Relaxed structures: GaIr on amorphous SiO2

The learned potential PET-MAD made the oxide and the electrode by melting and quenching. DFT then relaxed the atoms toward forces of 0.1 eV/Å.

A periodic stack of oxide and electrode (Ga37Ir36O68Si34), relaxed in r2SCAN:
175
Lattice="10.5 0 0 0 10.5 0 0 0 25.2216" pbc="T T T"
Si 6.626 4.592 0.303
Si 3.886 5.716 0.448
O 9.03 2.365 0.515
O 3.034 4.373 0.841
Si 4.087 0.016 0.942
O 5.395 5.415 0.891
Si 0.392 6.866 0.936
O 5.432 9.574 0.911
O 9.274 7.016 0.981
O 8.019 9.741 0.974
O 0.689 5.281 1.067
O 0.975 2.602 1.322
O 3.436 7.018 1.27
O 2.805 9.599 1.29
O 7.808 4.721 1.413
Si 1.627 4.083 1.588
Si 9.98 2.104 1.798
Si 8.441 6.077 2.005
O 4.188 1.166 2.092
O 1.133 7.732 2.114
Si 2.693 8.197 2.062
O 9.842 0.538 2.309
Si 8.347 10.343 2.433
O 7.4 1.121 2.697
O 7.246 6.939 2.664
O 9.501 3.071 3.001
O 9.573 5.783 3.114
O 1.74 4.113 3.214
O 5.683 2.97 3.453
O 3.458 8.494 3.491
Si 4.502 1.787 3.569
O 8.002 9.254 3.613
O 3.502 5.996 3.889
Si 6.799 1.86 4.001
Si 7.358 7.797 4.027
O 3.122 2.169 4.325
Si 4.203 7.402 4.434
O 5.544 0.88 4.507
Si 9.485 3.083 4.622
Si 1.918 3.226 4.57
O 5.792 7.713 4.6
Si 9.709 6.02 4.695
O 8.056 2.303 4.957
O 0.5 2.521 4.987
O 0.793 6.414 4.979
O 8.475 7.075 5.012
Si 2.353 5.918 5.103
O 9.385 4.551 5.315
O 2.338 4.39 5.659
O 3.3 7.135 5.871
Ga 10.318 8.546 7.425
Ga 8.667 0.951 7.745
Ga 3.597 7.83 7.839
Ga 7.897 7.672 8.014
Ga 1.951 0.671 8.471
Ga 5.715 1.633 8.531
Ir 4.377 10.066 8.556
Ir 7.016 10.019 8.742
Ir 5.685 7.785 9.037
Ir 1.703 8.706 9.032
Ir 10.301 2.115 9.092
Ga 1.841 3.382 9.165
Ga 8.157 3.372 9.421
Ga 5.207 5.456 9.389
Ga 1.713 6.153 9.441
Ir 9.785 9.976 9.441
Ir 9.901 7.18 9.54
Ir 10.216 4.666 10.019
Ir 3.653 1.792 10.13
Ir 7.752 5.832 10.216
Ir 5.893 3.322 10.283
Ga 8.114 8.492 10.546
Ir 7.932 1.087 10.762
Ir 3.335 4.435 10.777
Ir 3.53 7.144 10.834
Ga 3.416 9.712 10.769
Ir 1.269 0.478 10.893
Ga 5.534 0.887 11.395
Ga 0.657 8.368 11.363
Ga 5.985 7.34 11.545
Ga 10.072 2.223 11.631
Ga 1.271 5.175 12.007
Ga 2.281 2.341 12.228
Ir 9.019 4.459 12.293
Ga 6.551 4.854 12.251
Ir 6.888 9.545 12.327
Ir 9.547 10.082 12.272
Ir 4.667 2.99 12.753
Ga 7.466 2.231 12.934
Ir 4.352 8.861 12.941
Ir 4.411 5.989 13.075
Ir 2.059 7.305 13.099
Ga 2.019 10.101 13.089
Ga 8.55 8.089 13.641
Ir 0.553 3.462 13.737
Ir 10.278 6.161 13.812
Ga 4.369 0.737 13.863
Ga 10.163 1.113 14.217
Ga 2.97 4.218 14.195
Ir 0.288 8.828 14.384
Ir 6.263 7.357 14.479
Ir 6.024 4.391 14.666
Ga 6.434 9.886 14.744
Ir 2.198 1.528 14.774
Ga 8.056 5.724 14.852
Ir 8.45 3.262 15
Ga 3.171 8.562 15.066
Ir 6.243 1.843 15.194
Ir 1.627 6.613 15.695
Ga 4.423 5.889 15.846
Ga 10.399 4.656 15.92
Ir 8.359 9.011 16.018
Ga 8.352 1.061 16.297
Ir 4.39 10.428 16.27
Ga 4.113 2.429 16.443
Ir 0.14 10.494 16.4
Ir 2.247 4.057 16.528
Ga 10.456 7.991 16.813
Ga 6.184 8.288 16.9
Ga 1.028 2.092 17.138
Ir 3.845 7.864 17.277
Ga 2.272 9.848 17.433
Ga 2.726 5.856 18.023
O 7.552 9.632 19.474
O 9.437 1 19.768
O 1.837 1.278 19.916
O 6.732 6.765 19.909
O 4.46 2.014 20.139
O 7.015 1.809 20.168
Si 7.974 0.51 20.31
Si 7.085 8.297 20.333
O 1.453 5.235 20.395
Si 0.306 1.366 20.539
O 5.879 4.249 20.583
Si 5.792 2.637 20.837
Si 3.112 1.611 20.917
O 0.155 2.908 21.108
Si 6.529 5.643 21.127
O 6.028 8.981 21.425
Si 1.372 3.927 21.458
O 8.24 8.126 21.526
O 0.397 0.232 21.666
O 2.66 2.98 21.683
Si 1.67 6.256 21.695
O 3.171 6.805 21.661
O 7.961 5.185 21.774
O 7.952 0.143 21.928
O 3.433 0.417 21.969
O 0.721 7.509 22.048
O 5.619 6.417 22.247
Si 7.358 9.193 22.417
O 5.641 2.369 22.456
O 1.372 4.986 22.72
Si 4.243 7.054 22.844
Si 0.345 0.023 23.24
O 8.018 2.397 23.305
Si 8.539 5.288 23.29
O 4.068 8.631 23.31
Si 10.414 7.738 23.444
Si 3.332 10.096 23.364
O 9.22 6.703 23.506
O 9.854 9.272 23.569
O 1.765 9.952 23.722
Si 6.51 2.16 23.802
O 9.623 4.159 23.798
O 10.477 1.477 23.852
O 7.041 8.825 23.954
O 3.845 6.108 24.106
Si 9.353 2.601 24.166
O 7.221 5.288 24.212
O 6.513 0.707 24.457
O 3.885 0.5 24.62
O 0.882 7.425 24.719
O 6.123 3.132 25.048
Si 6.749 9.817 25.209

A periodic stack of oxide and electrode (Ga37Ir36O68Si34), relaxed in r2SCAN:
175
Lattice="10.5 0 0 0 10.5 0 0 0 26.9921" pbc="T T T"
O 6.623 7.564 0.094
O 5.044 5.429 0.337
Si 3.225 8.522 0.397
Si 4.914 3.872 0.75
O 6.427 3.307 0.88
O 9.102 3.935 0.876
Si 10.477 4.823 0.944
O 6.839 10.118 0.909
Si 5.598 6.774 1.051
O 1.303 3.947 1.259
O 4.344 7.766 1.294
O 2.468 9.582 1.337
Si 7.845 3.263 1.673
O 8.192 1.704 1.928
O 2.282 1.654 1.952
O 3.931 3.76 2.043
O 10.237 5.888 2.138
Si 7.54 0.249 2.215
Si 2.392 3.237 2.218
O 6.417 6.351 2.385
Si 2.162 0.141 2.499
O 8.685 9.695 2.633
O 0.669 10.369 3.024
O 7.551 4.031 3.077
O 6.462 0.41 3.411
Si 7.091 5.502 3.594
Si 9.956 9.502 3.603
Si 10.031 6.397 3.656
O 10.366 7.966 3.711
O 3.198 10.491 3.726
O 2.038 3.601 3.75
O 8.476 6.188 4.116
O 4.458 7.603 4.37
O 0.638 5.691 4.609
O 10.162 2.057 4.676
O 5.933 5.375 4.743
Si 6.269 0.449 5.018
Si 1.819 4.65 4.96
O 9.522 10.029 5.083
Si 4.62 6.203 5.235
Si 3.402 0.415 5.272
O 3.251 5.34 5.307
O 4.851 1.19 5.354
Si 9.195 1.036 5.559
O 7.591 1.206 5.647
O 6.127 9.415 5.575
Si 4.782 8.505 5.73
O 2.115 1.253 5.765
Si 0.8 2.177 5.899
O 3.567 9.516 6.097
O 1.256 3.698 6.167
O 4.905 7.107 6.622
O 10.126 1.452 6.899
Ga 4.002 2.58 8.814
Ga 9.966 1.34 9.006
Ga 9.489 9.044 9.054
Ga 4.35 6.26 9.358
Ir 4.438 0.254 9.466
Ga 6.418 1.821 9.471
Ga 0.376 3.632 9.455
Ga 2.086 9.716 9.586
Ir 2.68 4.474 9.708
Ga 7.761 5.554 9.665
Ir 1.84 1.655 9.789
Ir 5.684 4.265 9.875
Ga 1.929 6.849 9.986
Ga 6.212 9.04 9.997
Ir 8.395 3.212 10.115
Ir 8.178 0.213 10.242
Ir 10.138 5.79 10.361
Ir 8.212 7.747 10.738
Ir 3.933 8.312 10.667
Ir 0.348 8.418 10.986
Ga 5.9 6.497 11.399
Ga 10.497 0.754 11.504
Ga 3.796 1.607 11.457
Ir 5.942 0.358 11.857
Ga 9.92 3.772 11.976
Ga 2.269 5.184 11.981
Ga 6.851 3.47 12.078
Ir 2.209 10.245 12.101
Ir 4.38 3.848 12.275
Ir 1.648 2.702 12.474
Ir 8.326 1.464 12.593
Ga 9.669 6.753 12.683
Ga 7.733 9.226 12.708
Ir 2.151 7.539 12.769
Ga 4.379 9.14 12.975
Ir 4.381 6.437 13.417
Ga 0.359 9.309 13.487
Ir 7.258 6.777 13.553
Ir 0.663 5.072 13.847
Ga 4.955 1.93 13.862
Ga 1.66 1.078 14.299
Ir 10.146 2.751 14.318
Ga 3.152 4.139 14.42
Ir 6.069 4.237 14.404
Ir 6.612 0.105 14.46
Ga 8.595 4.955 14.574
Ir 9.244 0.149 14.768
Ga 7.704 2.417 14.911
Ir 0.394 7.354 14.988
Ir 3.821 0.036 15.072
Ir 5.371 8.294 15.139
Ga 2.821 8.133 15.243
Ga 8.552 8.239 15.152
Ga 6.524 6.24 15.921
Ir 3.951 6.064 16.023
Ir 1.145 9.824 16.039
Ir 10.173 4.532 16.447
Ir 4.936 2.09 16.488
Ir 0.207 1.805 16.602
Ir 2.297 3.701 16.62
Ga 5.637 10.194 16.856
Ir 7.677 1.103 17.015
Ga 2.611 1.22 16.987
Ir 7.144 4.026 16.954
Ga 1.61 6.078 16.984
Ir 7.334 8.371 17.253
Ir 10.182 7.601 17.418
Ga 9.484 9.972 17.355
Ga 4.635 4.28 17.48
Ga 8.395 6.027 17.749
Ga 4.97 7.586 17.699
Ga 9.093 2.925 18.03
Ga 6.249 2.262 18.645
O 10.417 7.838 19.8
O 0.692 2.461 20.457
O 0.177 5.233 20.708
O 1.456 10.222 20.726
Si 0.385 8.981 20.922
Si 10.16 6.726 21.043
Si 0.072 3.722 21.316
Si 1.334 1.249 21.376
O 9.502 9.691 21.382
O 9.021 3.375 21.538
O 8.636 6.649 21.619
O 2.671 1.973 21.988
O 0.596 7.722 22.01
O 6.444 3.156 22.16
O 3.473 7.249 22.263
O 6.271 7.786 22.394
O 8.126 1.027 22.503
Si 7.96 2.611 22.474
O 0.306 1.042 22.631
Si 9.454 0.146 22.68
O 0.892 3.757 22.725
O 3.321 4.639 22.708
Si 7.559 6.876 22.824
Si 2.432 3.291 22.957
Si 4.794 7.835 23.072
O 6.874 5.515 23.329
Si 3.243 6.092 23.445
Si 6.536 3.986 23.596
O 4.505 9.332 23.6
O 7.945 3.23 24.009
O 8.33 7.514 24.088
O 9.478 9.868 24.065
O 4.574 6.675 24.252
O 2.777 2.821 24.46
O 5.295 3.679 24.548
O 1.999 6.07 24.487
O 4.692 1.083 24.912
Si 9.308 8.509 24.9
Si 4.83 9.99 25.04
Si 4.231 2.601 25.131
O 0.232 7.838 25.162
O 6.355 9.608 25.406
Si 1.198 6.705 25.76
O 3.863 9.377 26.174
O 8.679 8.916 26.335
O 0.3 5.594 26.542
O 4.117 2.959 26.684
Si 7.121 9.052 26.714
O 2.219 7.401 26.804

A periodic stack of oxide and electrode (Ga37Ir36O68Si34), relaxed in r2SCAN:
175
Lattice="10.5 0 0 0 10.5 0 0 0 27.7575" pbc="T T T"
O 4.901 2.589 0.043
Si 9.254 8.65 0.829
O 7.848 9.456 0.772
O 2.813 1.377 1.037
Si 6.359 9.992 1.016
O 10.232 9.754 1.446
Si 5.455 2.428 1.548
O 6.224 1.012 1.661
O 9.506 7.301 1.723
O 5.794 8.867 2.006
O 6.085 3.854 2.105
O 0.671 1.441 2.249
O 1.637 7.126 2.321
O 3.818 5.489 2.39
Si 2.261 1.787 2.549
O 4.141 2.713 2.602
Si 10.202 0.27 2.682
Si 0.103 6.734 2.799
Si 4.71 4.263 2.958
O 0.051 5.123 2.985
Si 2.991 6.712 3.128
O 8.738 0.861 3.161
O 1.834 3.219 3.284
O 4.023 7.902 3.468
Si 5.537 8.469 3.525
O 2.814 0.657 3.615
Si 0.486 3.876 3.944
O 0.276 10.004 3.986
O 9.606 3.06 4.22
O 10.239 7.347 4.248
O 6.555 7.398 4.247
O 5.75 9.818 4.409
Si 8.649 1.78 4.524
O 4.934 4.527 4.51
O 2.452 6.255 4.557
O 7.098 2.173 4.922
Si 3.088 0.638 5.218
O 4.223 1.83 5.361
O 1.034 4.279 5.433
Si 0.182 10.418 5.546
O 9.396 0.922 5.716
Si 10.095 7.484 5.847
O 1.596 0.668 5.92
Si 5.763 2.055 5.912
Si 1.914 5.553 5.891
Si 6.893 7.231 5.858
Si 5.449 9.812 6.021
O 3.811 9.868 5.99
Si 4.944 4.805 6.113
O 8.501 7.131 6.151
O 10.402 9.018 6.326
O 6.039 5.959 6.39
O 3.393 5.175 6.604
O 0.787 6.569 6.552
O 6.202 8.515 6.62
O 6.039 0.66 6.723
O 5.577 3.438 6.75
Ga 0.193 2.011 8.944
Ga 3.387 5.329 9.227
Ga 9.251 8.695 9.655
Ga 1.888 9.037 9.654
Ir 1.744 3.619 9.849
Ga 5.509 0.755 9.859
Ga 7.725 4.342 9.89
Ga 2.543 1.174 10.098
Ga 10.249 5.205 10.175
Ga 5.842 7.859 10.207
Ir 0.069 0.074 10.478
Ga 4.162 3.3 10.542
Ir 5.572 5.425 10.529
Ir 8.238 6.709 10.579
Ir 2.913 7.107 10.772
Ir 4.096 9.606 10.767
Ga 8.165 0.585 11.034
Ir 9.372 2.772 10.972
Ir 6.462 2.526 11.14
Ir 0.437 7.578 11.339
Ir 1.412 5.189 12.108
Ir 1.393 2.327 12.166
Ir 8.679 8.851 12.249
Ga 1.966 10.048 12.205
Ir 4.02 1.49 12.395
Ga 4.01 5.387 12.408
Ir 6.227 10.286 12.374
Ir 7.728 4.518 12.544
Ga 6.992 7.025 12.724
Ir 4.569 7.914 12.762
Ga 10.183 0.699 13.098
Ga 10.01 3.705 13.239
Ir 9.689 6.38 13.206
Ir 8.04 1.907 13.333
Ga 5.642 3.164 13.49
Ga 2.218 7.261 13.458
Ir 3.047 3.525 13.779
Ir 0.356 8.831 13.793
Ga 4.153 10.016 13.97
Ir 5.657 5.592 14.325
Ir 2.019 0.855 14.402
Ga 7.706 9.616 14.427
Ir 0.967 5.178 14.753
Ir 5.975 1.021 14.854
Ga 7.89 4.54 15.094
Ir 7.825 7.157 15.192
Ga 5.271 7.934 15.177
Ga 3.486 5.353 15.541
Ga 8.586 1.461 15.661
Ga 1.252 2.901 15.668
Ga 10.319 7.123 15.705
Ga 1.478 9.489 15.892
Ga 3.72 1.953 15.954
Ir 5.523 3.571 16.084
Ir 9.368 9.337 16.275
Ir 4.064 10.028 16.463
Ir 6.604 9.235 16.839
Ir 5.89 6.171 17.006
Ir 0.114 1.134 17.059
Ir 8.937 5.298 17.221
Ir 1.609 5.444 17.24
Ir 6.399 1.281 17.399
Ga 7.425 3.479 17.746
Ga 7.996 7.51 17.793
Ga 4.316 7.877 17.765
Ga 10.374 3.461 17.92
Ir 1.937 8.338 17.931
Ir 2.372 2.848 18.029
Ga 3.975 4.861 18.023
Ga 2.272 0.347 18.129
Ga 8.487 0.262 18.17
Ga 0.024 6.9 18.514
Ga 4.634 2.195 18.681
O 9.049 9.923 20.166
O 1.559 9.297 20.947
O 7.046 8.357 21.018
Si 0.041 9.855 21.037
O 0.235 0.948 21.23
O 4.332 8.937 21.362
O 2.684 6.97 21.527
Si 8.209 9.376 21.52
O 5.247 6.465 21.693
Si 5.647 8.043 21.814
Si 2.763 8.572 21.756
O 0.96 3.258 22.178
O 9.693 8.986 22.176
O 3.263 4.589 22.331
Si 3.797 6.106 22.35
Si 0.46 1.779 22.573
O 7.501 10.299 22.674
Si 1.859 4.254 23.081
O 5.972 8.373 23.375
O 2.567 8.831 23.357
O 1.026 5.603 23.468
O 9.679 1.692 23.624
O 1.429 0.979 23.652
O 3.877 6.649 23.891
Si 6.827 9.6 24.006
O 2.204 3.521 24.474
Si 3.104 7.906 24.592
Si 0.191 1.002 24.755
O 9.946 7.252 24.8
O 5.813 0.04 24.853
Si 0.707 6.236 24.943
O 7.968 9.005 24.987
O 10.336 10.024 25.279
O 1.912 7.209 25.442
Si 9.464 8.651 25.494
O 3.961 8.819 25.609
O 0.434 2.131 25.906
Si 1.372 3.48 25.863
O 0.582 4.922 25.944
Si 4.718 10.191 26.021
O 3.637 0.887 26.273
O 2.479 3.257 27.012
O 9.562 8.287 27.058
Si 3.416 2.008 27.439
O 5.525 9.966 27.401
